Relaxed structures: amorphous SiO2/HfO2 with an oxide layer of 75% La and 25% Sc

Each slab has the added oxide between SiO2 below and HfO2 above. Learned potentials melted, quenched and relaxed it. DFT then relaxed only its middle, for up to 12 steps.

A slab (Hf24La6O108Sc2Si24), relaxed in r2SCAN:
164
Lattice="10.5 0 0 0 10.5 0 0 0 29" pbc="T T F"
O 8.038 7.598 5.17
O 9.515 9.741 5.192
O 1.297 8.131 5.255
O 1.598 0.231 5.419
O 1.614 5.299 5.372
O 8.597 4.931 5.555
O 6.602 9.758 5.648
O 2.584 2.646 5.669
Si 8.099 9.102 5.799
Si 0.568 9.525 5.753
O 4.185 0.449 6.13
Si 8.619 6.443 6.133
Si 1.216 6.733 6.096
O 0.085 3.268 6.167
Si 1.607 3.85 6.177
Si 2.69 1.112 6.252
O 10.165 6.702 6.535
Si 9.147 3.828 6.631
O 7.977 2.748 6.797
Si 5.559 10.349 6.788
O 2.138 6.81 7.431
O 8.351 9.051 7.411
O 0.426 9.484 7.379
O 6.371 1.012 7.535
O 7.773 6.522 7.506
O 2.039 4.202 7.695
O 2.243 1.185 7.821
O 9.152 0.88 7.997
Si 7.746 1.691 7.992
O 5.19 9.317 8.02
O 9.245 4.48 8.139
Si 9.56 9.828 8.167
Si 2.451 5.575 8.443
Si 8.066 5.465 8.687
O 4.051 5.562 8.689
O 6.657 4.666 8.766
Si 2.426 0.812 9.389
O 7.594 2.301 9.447
O 3.994 0.477 9.512
Si 5.229 4.856 9.536
Si 4.91 9.665 9.579
O 9.471 9.432 9.71
O 1.385 10.148 9.841
O 1.792 5.732 9.917
O 5.188 3.33 10.19
O 8.246 6.126 10.174
O 4.064 8.518 10.328
O 2.265 1.858 10.622
O 6.136 9.986 10.571
Si 6.685 2.795 10.659
O 5.617 5.875 10.748
Si 0.082 9.901 10.812
Si 7.118 5.618 11.306
O 7.403 4.021 11.482
Si 1.92 5.86 11.557
O 10.16 0.717 11.655
O 6.835 1.625 11.748
O 0.179 8.655 11.796
O 2.527 7.356 11.941
Si 3.62 8.567 11.89
Si 6.702 10.473 12.039
Si 2.625 1.329 12.139
O 2.982 4.716 12.083
O 0.54 5.725 12.336
Sc 8.879 7.85 12.288
O 7.985 9.578 12.303
O 2.929 10.155 12.267
O 7.391 6.442 12.616
O 3.878 2.214 12.68
O 4.687 8.355 13.043
O 1.419 1.823 13.089
Si 10.386 1.224 13.217
Si 3.754 3.791 13.171
O 5.274 4.256 13.416
O 5.962 0.214 13.452
O 9.347 2.389 13.672
O 9.502 7.294 14.006
La 6.922 2.561 14.134
La 1.087 8.237 14.056
La 9.751 4.916 14.194
O 0.03 0.072 14.339
La 5.913 6.276 14.647
O 3.057 3.768 14.657
O 3.167 6.834 14.847
O 7.574 4.608 14.908
La 4.536 9.861 14.997
O 2.905 0.91 15.763
O 5.646 1.507 15.938
O 0.775 4.935 15.909
Hf 2.756 5.404 15.985
O 5.67 8.159 16.106
O 0.814 8.401 16.139
Sc 3.818 2.523 16.247
O 4.737 4.839 16.523
La 0.686 0.71 16.643
O 2.34 3.364 17.529
O 10.079 2.851 17.737
O 7.316 2.941 17.811
O 2.133 6.285 17.775
O 9.906 6.346 17.845
O 7.366 9.923 17.782
Hf 6.255 1.133 17.933
O 6.92 6.342 17.928
O 2.063 9.665 17.883
O 9.944 9.761 17.863
Hf 0.498 4.579 18.009
Hf 0.583 8.108 18.06
Hf 6.074 8.329 18.058
Hf 6.013 4.498 18.173
O 4.737 2.515 18.258
O 4.859 10.178 18.263
O 4.402 7.841 19.089
Hf 8.721 2.786 19.397
Hf 3.139 3.011 19.387
O 4.42 4.777 19.407
Hf 8.521 6.37 19.394
Hf 3.216 9.744 19.368
Hf 8.695 9.894 19.439
Hf 3.165 6.356 19.492
O 9.654 4.604 19.613
O 9.668 8.068 19.69
O 2.473 1.149 19.763
O 9.671 1.107 19.77
O 7.083 1.163 19.821
O 1.827 4.596 19.828
O 7.15 8.16 19.841
O 7.133 4.609 19.889
O 1.921 8.054 19.879
O 3.062 2.868 21.534
O 8.314 2.868 21.538
O 3.064 6.368 21.531
O 8.316 6.367 21.537
O 3.064 9.868 21.532
O 8.314 9.868 21.536
O 0.534 2.869 21.729
O 5.784 2.866 21.728
O 0.535 6.369 21.728
O 5.788 6.367 21.728
O 0.535 9.868 21.725
O 5.786 9.868 21.729
Hf 1.65 1.119 22.015
Hf 6.901 1.118 22.021
Hf 1.649 4.62 22.015
Hf 6.901 4.616 22.019
Hf 1.651 8.118 22.013
Hf 6.902 8.118 22.018
Hf 4.313 2.866 23.119
Hf 9.564 2.867 23.122
Hf 4.314 6.367 23.115
Hf 9.565 6.368 23.121
Hf 4.314 9.866 23.118
Hf 9.567 9.867 23.119
O 0.212 1.116 23.542
O 3.019 1.12 23.49
O 5.461 1.117 23.545
O 8.27 1.12 23.496
O 0.211 4.618 23.543
O 3.018 4.622 23.489
O 5.459 4.616 23.541
O 8.268 4.619 23.495
O 0.212 8.118 23.541
O 3.019 8.121 23.488
O 5.461 8.116 23.541
O 8.27 8.12 23.494

A slab (Hf24La6O108Sc2Si24), relaxed in r2SCAN:
164
Lattice="10.5 0 0 0 10.5 0 0 0 29" pbc="T T F"
O 3.55 8.438 5.098
O 6.117 7.909 5.159
O 8.722 7.001 5.33
O 0.806 8.001 5.292
O 2.307 5.9 5.539
Si 2.321 7.546 5.72
O 5.354 0.035 5.757
O 6.654 5.325 5.8
Si 4.986 8.916 5.785
Si 7.18 6.887 5.89
O 6.625 2.439 6.162
Si 10.06 7.42 6.196
O 7.717 10.283 6.626
Si 6.469 0.862 6.682
O 0.992 3.598 6.733
Si 6.401 3.985 6.743
Si 1.484 5.181 6.787
O 0.138 6.085 6.957
O 9.618 8.591 7.248
O 4.889 4.062 7.312
O 2.421 7.739 7.335
O 7.299 7.582 7.376
O 4.834 8.659 7.391
Si 8.091 9.01 7.613
O 7.447 4.266 7.942
O 2.571 5.163 8.013
Si 1.266 2.675 8.068
O 0.709 1.144 8.18
Si 3.432 8.661 8.185
O 2.777 10.134 8.178
O 6.251 1.048 8.307
O 2.889 2.609 8.259
Si 3.678 4.028 8.379
O 7.732 9.508 9.115
Si 1.842 0.416 9.243
O 0.543 3.475 9.278
Si 7.872 4.894 9.398
O 9.108 6.008 9.441
Si 6.54 0.037 9.55
O 3.323 7.94 9.605
O 4.01 3.793 9.957
O 5.131 9.845 10.02
O 6.538 5.528 10.083
O 8.483 3.611 10.18
O 1.244 9.677 10.212
O 2.619 1.349 10.358
Si 10.061 3.425 10.597
O 1.062 7.087 10.642
Si 2.11 8.302 10.646
Si 10.06 6.339 10.767
O 7.12 0.74 10.909
Si 3.501 2.631 11.014
O 10.212 2.023 11.327
O 10.431 4.854 11.36
Si 5.819 6.096 11.447
O 5.766 7.746 11.376
Si 4.794 9.003 11.414
O 4.899 1.977 11.585
O 9.213 7.384 11.647
O 4.351 5.625 11.8
O 3.195 8.767 11.823
Si 6.075 1.067 12.147
La 9.801 10.462 12.146
O 2.738 3.136 12.331
O 5.381 10.067 12.553
O 6.865 5.762 12.662
O 0.58 8.482 13.382
O 6.867 1.378 13.486
La 3.034 5.297 13.632
Sc 9.096 7.376 13.59
O 0.392 0.716 13.838
O 10.15 5.84 14.143
O 8.352 9.317 14.082
Si 6.386 5.523 14.221
La 2.514 1.584 14.269
O 6.346 3.931 14.544
Sc 6.538 10.095 14.529
O 4.954 6.113 14.565
Si 1.506 8.497 14.686
O 2.844 9.45 14.737
O 7.674 6.292 14.964
O 2.081 7.029 15.143
O 8.989 2.894 15.227
O 4.552 0.632 15.343
O 2.841 3.591 15.345
Hf 9.426 4.87 15.648
O 5.431 8.73 15.592
La 9.71 0.411 15.831
Si 4.119 9.646 15.806
Hf 7.133 2.707 15.851
O 7.208 0.623 16.116
O 0.653 8.831 16.062
O 1.333 1.232 16.397
O 0.749 4.832 16.469
O 7.693 4.447 16.855
Hf 1.04 6.902 16.932
O 9.537 6.479 17.103
La 7.237 7.426 17.15
Hf 2.416 3.815 17.291
O 3.502 9.507 17.367
O 8.645 9.404 17.716
O 8.76 1.802 17.78
O 4.365 4.216 17.825
O 6.261 2.398 17.931
Hf 2.074 0.38 18
O 3.162 2.001 17.981
O 2.342 5.8 18.14
Hf 7.158 0.414 18.283
O 6.108 9.079 18.328
O 0.678 3.334 18.726
Hf 6.943 4.232 18.698
O 6.095 6.078 18.676
O 0.69 7.9 18.737
O 0.395 0.328 19.075
Hf 9.825 2.08 19.383
Hf 4.551 2.372 19.418
Hf 4.185 5.546 19.372
Hf 9.678 9.036 19.397
La 0.005 5.563 19.472
Hf 4.501 9.287 19.461
O 5.603 0.609 19.623
O 8.597 3.881 19.826
O 3.09 0.232 19.86
O 8.418 0.359 19.936
O 8.664 7.387 19.886
O 3.616 7.487 19.869
O 3.072 3.894 20.009
O 5.642 3.909 20.112
O 4.409 2.153 21.573
O 9.658 2.15 21.572
O 4.41 5.642 21.572
O 9.658 5.647 21.571
O 4.412 9.143 21.567
O 9.664 9.145 21.571
O 1.879 2.146 21.762
O 7.129 2.147 21.765
O 1.88 5.645 21.762
O 7.13 5.645 21.768
O 1.884 9.146 21.77
O 7.135 9.144 21.76
Hf 8.247 0.397 22.048
Hf 2.999 7.394 22.049
Hf 2.996 0.397 22.052
Hf 2.999 3.896 22.054
Hf 8.248 3.896 22.054
Hf 8.251 7.395 22.053
Hf 0.41 2.146 23.156
Hf 5.661 2.146 23.158
Hf 0.412 5.645 23.157
Hf 5.661 5.644 23.159
Hf 0.411 9.145 23.159
Hf 5.664 9.143 23.151
O 4.364 0.398 23.523
O 9.612 0.399 23.524
O 4.365 3.903 23.532
O 9.616 3.903 23.529
O 4.368 7.396 23.522
O 9.618 7.397 23.529
O 1.555 0.397 23.581
O 6.806 0.393 23.573
O 1.559 3.893 23.58
O 6.809 3.892 23.583
O 1.561 7.393 23.579
O 6.811 7.397 23.58

A slab (Hf24La6O108Sc2Si24), relaxed in r2SCAN:
164
Lattice="10.5 0 0 0 10.5 0 0 0 29" pbc="T T F"
O 10.174 3.996 5.202
O 0.719 6.55 5.27
O 10.313 9.225 5.363
O 7.575 3.194 5.504
O 9.475 1.37 5.593
O 2.319 4.42 5.581
O 6.128 1.006 5.68
Si 0.816 5 5.834
Si 9.132 2.937 5.911
O 4.923 3.544 5.855
Si 0.765 8.012 5.974
O 2.261 8.677 6.034
O 4.152 6.164 6.123
Si 10.264 0.127 6.247
Si 6.217 2.586 6.181
O 5.412 8.695 6.257
O 3.888 0.28 6.433
Si 3.755 4.588 6.353
O 1.303 0.606 6.463
Si 5.433 10.312 6.574
Si 2.505 10.096 6.836
Si 4.936 7.294 6.999
O 0.504 5.069 7.432
O 6.242 6.45 7.446
O 9.269 3.171 7.515
O 0.287 7.834 7.518
O 9.679 10.195 7.71
O 6.409 2.52 7.806
O 3.454 4.271 7.917
O 8.171 8.088 7.868
O 6.099 10.469 8.057
Si 9.75 4.507 8.3
O 4.032 7.667 8.303
Si 9.619 8.668 8.268
O 8.523 5.543 8.426
Si 7.463 6.754 8.439
O 2.544 9.824 8.428
Si 6.594 1.3 8.868
Si 3.022 8.489 9.234
O 8.113 1.146 9.35
Si 3.257 4.029 9.492
O 2.131 2.799 9.646
O 10.343 4.249 9.8
O 1.812 7.674 9.789
O 9.775 8.635 9.87
O 4.739 3.634 9.987
O 6.977 6.979 9.983
O 5.716 1.303 10.225
O 0.049 1.552 10.229
Si 0.72 3.025 10.429
O 2.712 5.12 10.505
O 3.889 9.085 10.497
Si 8.961 1.364 10.706
Si 5.111 2.51 11.104
O 8.564 2.674 11.479
La 1.141 6.436 11.476
Si 9.587 9.017 11.455
O 9.003 0.008 11.59
Si 7.118 7.141 11.602
La 2.21 0.623 11.758
O 3.754 2.175 11.89
Si 4.227 8.425 11.947
O 0.926 3.159 12.035
O 8.497 7.925 11.977
O 5.856 8.115 12.143
O 6.011 3.214 12.2
O 0.499 8.829 12.222
O 7.038 5.802 12.444
O 3.319 7.185 12.397
Sc 7.789 3.879 12.833
O 3.977 9.673 12.954
La 4.177 4.632 13.146
O 9.666 4.776 13.222
Si 0.575 4.029 13.467
O 1.775 5.116 13.457
O 6.96 0.226 13.816
O 1.734 0.725 13.887
Sc 5.841 9.149 14.231
O 8.248 2.664 14.469
La 2.121 8.937 14.46
O 5.995 4.507 14.632
O 0.592 3.05 14.773
O 3.658 3.098 14.802
Si 7.429 1.29 14.89
O 4.313 8.123 15.171
O 7.226 8.257 15.241
La 7.551 6.061 15.533
Hf 2.349 1.747 15.659
O 6.143 1.733 15.738
O 8.603 0.77 15.966
O 2.902 10.368 16.07
Hf 9.572 2.632 16.197
Hf 5.204 3.376 16.236
O 9.742 7.532 16.308
O 1.911 7.693 16.534
O 9.075 4.531 16.661
O 0.8 2.05 17.092
O 5.824 5.2 17.111
Hf 3.854 8.232 17.114
O 3.52 2.614 17.204
Si 0.49 7.57 17.321
La 8.252 9.206 17.252
O 5.779 8.886 17.489
O 5.87 2.656 18.2
O 0.315 8.989 18.165
O 9.007 2.501 18.269
O 0.512 6.239 18.308
O 3.755 6.523 18.291
O 7.813 6.705 18.281
Hf 9.069 5.138 18.589
O 3.491 9.445 18.681
O 7.294 0.165 19.008
Hf 5.958 5.841 18.991
Hf 0.644 2.406 19.162
Hf 3.873 2.597 19.19
O 2.322 1.233 19.341
O 2.183 3.893 19.296
Hf 5.519 9.625 19.314
Hf 7.34 2.219 19.381
O 7.413 4.388 19.473
Hf 2.353 5.956 19.572
Hf 1.629 9.729 19.578
O 10.479 0.645 19.893
O 4.976 0.973 19.934
O 10.242 4.167 19.89
O 4.745 4.405 19.875
O 5.481 7.698 19.919
O 1.726 7.774 20.088
O 3.526 2.524 21.479
O 8.776 2.526 21.484
O 3.517 6.01 21.482
O 8.767 6.01 21.484
O 3.524 9.514 21.481
O 8.776 9.514 21.482
O 0.8 2.516 21.674
O 6.051 2.519 21.677
O 0.793 6.012 21.678
O 6.043 6.018 21.683
O 0.8 9.511 21.671
O 6.046 9.515 21.678
Hf 4.935 0.769 21.966
Hf 10.187 0.763 21.964
Hf 4.93 4.267 21.969
Hf 10.176 4.263 21.97
Hf 4.93 7.766 21.97
Hf 10.181 7.762 21.967
Hf 2.267 2.515 23.062
Hf 7.518 2.518 23.067
Hf 2.262 6.011 23.066
Hf 7.513 6.016 23.07
Hf 2.266 9.511 23.062
Hf 7.516 9.515 23.064
O 3.558 0.767 23.43
O 8.809 0.768 23.431
O 3.554 4.264 23.44
O 8.803 4.267 23.445
O 3.554 7.763 23.437
O 8.806 7.764 23.435
O 1.119 0.761 23.489
O 6.37 0.767 23.492
O 1.112 4.262 23.496
O 6.362 4.267 23.498
O 1.115 7.764 23.494
O 6.365 7.77 23.499

A slab (Hf24La6O108Sc2Si24), relaxed in r2SCAN:
164
Lattice="10.5 0 0 0 10.5 0 0 0 30" pbc="T T F"
O 3.506 0.895 5.492
O 6.03 0.002 5.62
O 0.724 1.404 5.643
O 8.492 1.073 5.72
O 3.828 8.836 5.931
Si 4.524 10.298 6.155
Si 2.151 1.126 6.375
Si 9.848 1.529 6.5
O 7.426 4.479 6.549
O 1.508 7.546 6.493
Si 7.138 0.727 6.565
O 4.62 3.964 6.605
O 1.972 4.996 6.702
O 9.909 5.659 6.783
O 9.697 3.078 6.906
Si 2.565 8.672 6.976
O 6.497 2.115 7.136
O 1.912 10.171 7.097
Si 6.124 3.7 7.207
Si 0.924 6.165 7.167
O 2.488 2.455 7.271
Si 3.104 3.962 7.272
Si 8.919 4.444 7.255
O 7.571 10.186 7.749
O 4.598 0.019 7.793
O 9.974 0.565 7.813
O 3.237 8.404 8.45
Si 8.942 10.105 8.631
O 3.309 4.565 8.737
O 0.801 6.593 8.736
O 6.092 4.233 8.751
O 8.658 4.427 8.873
O 9.435 8.549 8.866
Si 4.135 9.627 9.078
Si 7.308 4.643 9.734
Si 10.491 7.633 9.697
O 2.936 10.472 9.736
O 8.584 0.157 10.083
O 7.173 6.214 10.148
O 2.79 2.53 10.169
O 5.271 9.524 10.222
Si 3.192 4.075 10.328
O 0.788 8.75 10.571
Si 2.792 1.095 10.85
O 9.687 6.735 10.776
O 7.559 3.801 11.106
O 4.627 4.261 11.082
Si 8.155 6.844 11.279
O 1.288 0.797 11.425
O 2.121 4.619 11.482
O 7.782 8.403 11.526
Si 8.167 9.984 11.488
Si 5.288 10.273 11.715
O 4.162 0.971 11.756
Si 0.688 9.823 11.794
O 6.85 0.301 11.96
O 9.593 10.162 12.301
Si 4.832 4.758 12.631
O 8.007 5.922 12.609
Si 7.704 4.294 12.659
O 4.963 6.33 12.664
O 4.963 9.282 12.881
Si 2.039 4.183 13.121
O 1.466 9.335 13.056
O 6.194 4.122 13.314
O 1.547 2.709 13.525
O 3.65 4.15 13.569
O 8.641 3.496 13.656
Sc 5.593 7.758 13.83
O 1.273 5.28 14.008
La 10.043 1.561 14.072
La 1.697 7.561 14.346
O 7.327 8.247 14.737
O 10.043 7.524 14.997
O 3.977 7.705 14.958
O 0.983 0.611 15.583
Si 8.545 7.579 15.597
O 8.711 0.579 15.692
La 3.073 1.831 15.669
O 4.166 10.228 15.863
La 6.98 4.043 15.973
O 8.226 6.031 16.008
Si 3.856 8.684 16.294
La 0.029 4.96 16.438
La 6.676 10.284 16.547
O 5.29 2.583 16.603
O 8.941 3.309 16.711
O 2.295 8.301 16.716
O 1.677 3.272 16.772
O 8.681 8.589 16.9
Sc 10.208 10.41 16.856
O 5.255 8.266 17.024
O 10.392 1.392 18.342
O 3.409 1.514 18.373
O 7.083 1.466 18.413
O 0.044 6.715 18.382
O 6.939 4.04 18.471
O 0.098 9.29 18.596
Hf 5.192 2.718 18.72
O 0.011 4.028 18.687
O 3.549 4.016 18.658
O 3.569 6.784 18.664
O 7.034 6.827 18.686
O 3.547 9.296 18.738
O 7.004 9.354 18.71
Hf 8.755 2.74 18.786
Hf 1.807 2.82 18.792
Hf 8.758 7.947 18.929
Hf 1.863 7.99 18.867
Hf 5.283 7.947 19.064
Hf 0.02 0.152 20.141
Hf 3.469 0.191 20.116
Hf 7.011 5.338 20.119
Hf 3.542 5.376 20.149
Hf 7.021 0.214 20.172
O 5.239 1.277 20.187
Hf 0.053 5.42 20.155
O 1.704 1.305 20.255
O 8.791 1.29 20.323
O 1.746 6.544 20.335
O 8.834 6.49 20.368
O 5.318 3.951 20.529
O 8.697 3.956 20.506
O 5.291 6.469 20.485
O 1.783 4.006 20.555
O 8.809 9.233 20.552
O 1.753 9.252 20.567
O 5.296 9.281 20.639
O 0.03 5.135 22.245
O 3.515 5.136 22.245
O 7.02 5.135 22.241
O 0.029 10.386 22.249
O 3.524 10.384 22.253
O 7.027 10.385 22.254
O 0.029 2.609 22.447
O 3.527 2.608 22.445
O 7.031 2.61 22.442
O 0.023 7.86 22.44
O 3.523 7.859 22.446
O 7.024 7.859 22.437
Hf 1.778 3.726 22.733
Hf 5.277 3.725 22.727
Hf 8.78 3.724 22.73
Hf 1.773 8.977 22.733
Hf 5.274 8.976 22.737
Hf 8.775 8.977 22.733
Hf 0.029 1.137 23.837
Hf 3.528 1.139 23.836
Hf 7.03 1.142 23.836
Hf 0.023 6.391 23.83
Hf 3.521 6.387 23.83
Hf 7.022 6.389 23.826
O 1.774 5.097 24.207
O 5.27 5.096 24.196
O 8.774 5.098 24.197
O 1.776 10.345 24.208
O 5.277 10.346 24.209
O 8.782 10.346 24.206
O 1.78 2.288 24.263
O 5.281 2.289 24.256
O 8.778 2.289 24.263
O 1.769 7.539 24.26
O 5.275 7.536 24.258
O 8.771 7.538 24.257

A slab (Hf24La6O108Sc2Si24), relaxed in r2SCAN:
164
Lattice="10.5 0 0 0 10.5 0 0 0 29" pbc="T T F"
O 4.682 3.587 5.12
O 3.889 1.062 5.204
O 7.399 4.626 5.232
O 5.248 6.187 5.198
O 4.439 8.883 5.294
O 0.279 1.008 5.637
O 2.062 2.992 5.557
Si 5.783 4.693 5.615
Si 3.622 2.554 5.843
O 9.86 3.636 5.808
O 8.658 9.953 5.893
O 9.553 6.292 5.966
Si 5.192 7.603 5.992
Si 4.602 10.347 6.002
Si 0.587 2.57 6.129
Si 8.778 4.847 6.133
O 6.201 0.14 6.169
O 6.732 8.081 6.269
O 0.325 8.695 6.404
Si 10.162 10.208 6.434
Si 7.301 9.563 6.672
Si 10.303 7.266 7.058
O 5.727 4.439 7.208
O 4.367 7.405 7.363
O 3.867 2.398 7.463
O 4.069 10.345 7.547
O 0.714 2.523 7.745
O 8.222 4.952 7.679
O 1.017 6.368 7.674
O 10.142 0.188 7.988
O 9.318 7.638 8.302
O 7.586 9.566 8.274
Si 6.739 4.906 8.366
Si 4.22 1.172 8.489
O 5.881 1.396 8.653
Si 10.347 1.604 8.756
Si 4.479 6.776 8.836
O 8.732 2.056 8.873
O 3.224 5.772 9.012
Si 1.597 5.728 9.12
O 5.969 6.162 9.054
Si 8.551 8.711 9.262
Si 7.162 2.079 9.394
O 6.817 3.692 9.485
O 1.391 4.198 9.691
O 3.652 1.432 9.926
O 4.183 7.938 10.011
O 0.627 1.703 10.142
O 9.132 9.967 10.184
O 0.897 6.633 10.26
O 7.943 7.682 10.351
O 7.16 1.238 10.825
Si 1.055 3.123 10.883
O 2.731 10.037 11.198
Si 8.307 0.159 11.419
Si 3.219 1.061 11.425
Si 3.525 8.597 11.357
O 2.39 2.449 11.789
Si 0.835 7.138 11.801
Si 8.375 7.894 11.925
O 10.026 8.08 11.943
O 0.074 3.557 11.999
O 2.35 7.718 12.019
O 7.725 9.375 12.231
O 4.735 8.883 12.429
O 8.967 1.093 12.5
O 4.274 0.986 12.689
O 7.769 6.821 12.9
O 0.666 6.085 12.982
La 6.857 2.259 13.506
Si 4.712 10.077 13.624
La 10.472 2.064 13.895
O 5.09 3.58 13.942
Hf 3.191 3.029 14.094
O 6.163 0.028 14.152
O 2.154 1.399 14.429
O 8.622 3.277 14.371
La 6.006 6.844 14.362
O 1.812 4.464 14.518
Si 0.978 5.942 14.56
O 3.746 9.524 14.747
O 9.942 10.438 15.119
O 1.717 7.194 15.249
O 10.177 5.586 15.466
O 4.342 5.728 15.507
O 7.02 5.123 15.557
La 1.542 9.805 15.688
O 3.51 3.136 16.016
La 7.838 10.047 16.017
O 6.708 2.431 16.136
Hf 8.771 4.282 16.065
O 6.676 7.965 16.25
O 0.025 2.941 16.349
Hf 5.37 4.046 16.257
Sc 1.712 3.876 16.645
La 3.462 6.96 17.227
O 1.214 0.464 17.74
O 5.92 0.23 17.764
O 1.403 5.616 17.817
O 5.599 5.617 17.801
O 8.879 8.499 17.775
O 8.487 3.329 17.881
O 8.656 0.736 17.99
O 8.714 5.923 17.954
O 1.664 8.379 17.977
Hf 6.957 7.26 18.138
O 5.14 3.157 18.169
Hf 6.873 1.98 18.274
Sc 10.412 1.983 18.26
O 1.917 3.054 18.416
Hf 10.427 7.228 18.351
O 4.955 8.116 18.526
Hf 5.35 9.837 19.442
Hf 1.563 9.945 19.393
Hf 8.746 9.844 19.516
Hf 8.632 4.54 19.556
Hf 1.537 4.554 19.596
Hf 5.356 4.611 19.555
O 7.123 8.636 19.631
O 10.297 3.425 19.749
O 10.42 8.617 19.799
O 3.457 0.083 19.863
O 6.984 3.357 19.885
O 3.449 5.441 19.873
O 6.974 0.673 20.035
O 10.462 0.664 20.004
O 6.942 5.935 19.983
O 10.439 5.963 19.985
O 1.701 4.684 21.67
O 5.2 4.683 21.669
O 8.695 4.685 21.672
O 1.711 9.934 21.666
O 5.212 9.933 21.671
O 8.706 9.936 21.667
O 1.703 1.963 21.86
O 5.205 1.962 21.867
O 8.704 1.966 21.863
O 1.705 7.212 21.864
O 5.207 7.213 21.866
O 8.706 7.213 21.865
Hf 3.454 0.849 22.15
Hf 10.454 0.851 22.146
Hf 6.955 0.849 22.153
Hf 3.455 6.099 22.151
Hf 6.954 6.098 22.154
Hf 10.454 6.099 22.153
Hf 1.701 3.435 23.253
Hf 5.201 3.437 23.255
Hf 8.701 3.435 23.257
Hf 1.708 8.687 23.252
Hf 5.209 8.686 23.256
Hf 8.708 8.686 23.253
O 3.45 4.734 23.627
O 6.944 4.731 23.63
O 10.446 4.731 23.626
O 3.459 9.985 23.627
O 6.96 9.982 23.629
O 10.457 9.982 23.619
O 3.449 2.291 23.676
O 6.953 2.288 23.681
O 10.453 2.288 23.677
O 3.456 7.543 23.676
O 6.958 7.539 23.681
O 10.458 7.54 23.68

A slab (Hf24La6O108Sc2Si24), relaxed in r2SCAN:
164
Lattice="10.5 0 0 0 10.5 0 0 0 29" pbc="T T F"
O 6.951 3.549 5.097
O 6.337 0.711 5.167
O 8.089 6.135 5.422
O 4.456 2.57 5.467
O 9.718 8.455 5.479
Si 6.037 2.273 5.608
O 7.079 8.586 5.649
O 1.895 8.942 5.631
O 0.237 0.528 5.774
Si 8.378 7.651 6.014
O 2.039 2.406 6.104
Si 7.242 4.876 6.069
Si 0.393 9.435 6.073
O 4.548 9.423 6.138
Si 6.135 9.835 6.088
O 3.613 6.975 6.158
O 5.799 5.492 6.463
Si 3.227 8.515 6.486
O 9.952 2.892 6.595
Si 0.662 1.818 6.68
Si 3.451 2.865 6.723
O 3.433 4.455 7.005
Si 4.321 5.8 7.029
O 6.229 2.314 7.206
O 8.01 4.345 7.414
O 8.595 7.397 7.602
O 6.647 10.227 7.585
O 0.296 9.447 7.686
Si 8.977 3.139 7.877
O 3.767 2.085 8.14
O 2.76 8.645 8.06
Si 6.831 1.205 8.206
O 0.946 1.65 8.29
O 8.358 1.677 8.309
O 4.397 6.359 8.525
Si 1.286 8.733 8.747
O 0.512 7.299 8.924
Si 9.343 7.326 9.049
O 9.828 3.658 9.121
O 5.881 1.312 9.539
Si 4.266 1.703 9.628
Si 1.485 0.861 9.653
O 5.732 4.435 9.829
O 3.081 0.625 9.881
O 9.058 5.972 9.924
O 8.735 8.564 9.896
Si 4.906 5.805 9.972
O 1.105 9.786 9.952
Si 10.032 4.731 10.287
O 1.052 5.247 10.386
O 3.559 5.572 10.845
O 0.857 1.689 10.891
O 4.186 2.62 10.936
O 5.834 6.842 10.852
Si 8.517 8.921 11.47
Hf 6.053 3.45 11.574
Si 2.171 5.289 11.556
O 9.887 3.807 11.653
O 7.332 10.012 11.72
Si 0.613 2.805 12.03
O 7.27 4.956 12.11
O 9.83 9.464 12.144
O 2.011 3.72 12.175
Si 6.775 6.498 12.155
O 8.028 7.556 12.242
O 6.156 1.675 12.555
O 1.867 6.239 12.784
Si 6.669 0.243 13.017
O 4.882 4.043 12.99
Sc 3.587 2.528 13.078
O 3.282 0.537 13.262
O 0.587 2.055 13.435
La 0.971 10.075 13.438
O 5.486 9.674 13.538
O 6.093 6.753 13.605
O 2.934 8.549 13.828
Si 3.938 9.783 14.06
O 7.603 0.258 14.347
Hf 1.809 6.772 14.71
O 0.17 8.054 14.65
La 7.335 8.247 14.942
O 3.077 2.899 14.952
Sc 1.04 3.24 15.148
La 5.716 4.929 15.1
O 0.658 5.17 15.29
O 9.38 2.994 15.43
O 6.266 2.704 15.479
O 3.505 5.969 15.624
O 3.998 10.111 15.689
O 1.393 10.306 15.914
Hf 7.933 1.665 16.057
O 7.881 5.597 16.068
O 9.3 0.142 16.39
O 2.253 8.043 16.434
Hf 10.288 8.934 16.441
O 5.867 7.571 16.596
La 4.364 2.044 16.84
Hf 9.34 4.489 16.823
Si 2.742 9.694 16.794
O 8.553 8.002 16.907
O 1.168 3.134 17.162
Hf 4.005 7.017 17.272
O 6.516 1.167 17.583
O 5.523 5.258 17.604
O 2.756 0.557 17.843
O 8.704 2.589 17.843
O 0.27 5.561 17.96
Hf 7.247 6.695 18.01
O 3.755 8.901 18.019
O 0.489 9.148 18.222
La 0.262 1.212 18.325
Hf 1.909 4.411 18.538
O 8.319 5.056 18.573
O 3.669 3.396 18.73
O 3.218 5.973 18.823
Hf 7.225 1.538 19.39
O 8.783 0.206 19.494
Hf 5.003 4.895 19.517
O 8.603 7.407 19.511
O 5.976 6.695 19.685
Hf 9.829 5.729 19.77
Hf 9.841 8.974 19.811
O 0.761 3.92 20.036
La 3.559 10.084 19.964
O 5.923 0.265 20.147
O 6.284 3.412 20.061
O 0.599 7.201 20.227
O 1.028 10.485 20.232
O 4.75 1.851 21.808
O 10.001 1.85 21.802
O 4.75 5.35 21.809
O 10.001 5.351 21.803
O 4.751 8.85 21.808
O 10.002 8.85 21.804
O 2.028 1.845 22.004
O 7.276 1.846 22.004
O 2.029 5.346 22.002
O 7.277 5.347 22.003
O 2.03 8.846 22
O 7.279 8.845 22.004
Hf 0.917 0.096 22.287
Hf 6.166 0.095 22.293
Hf 0.916 3.596 22.287
Hf 6.165 3.596 22.292
Hf 0.916 7.096 22.286
Hf 6.165 7.096 22.292
Hf 3.501 1.844 23.393
Hf 8.754 1.845 23.388
Hf 3.5 5.345 23.392
Hf 8.753 5.345 23.389
Hf 3.501 8.844 23.391
Hf 8.754 8.844 23.39
O 2.356 0.095 23.815
O 4.797 0.097 23.765
O 7.608 0.095 23.816
O 10.048 0.099 23.76
O 2.356 3.596 23.814
O 4.797 3.597 23.766
O 7.608 3.596 23.814
O 10.048 3.597 23.759
O 2.355 7.095 23.814
O 4.797 7.098 23.766
O 7.608 7.095 23.817
O 10.049 7.098 23.761
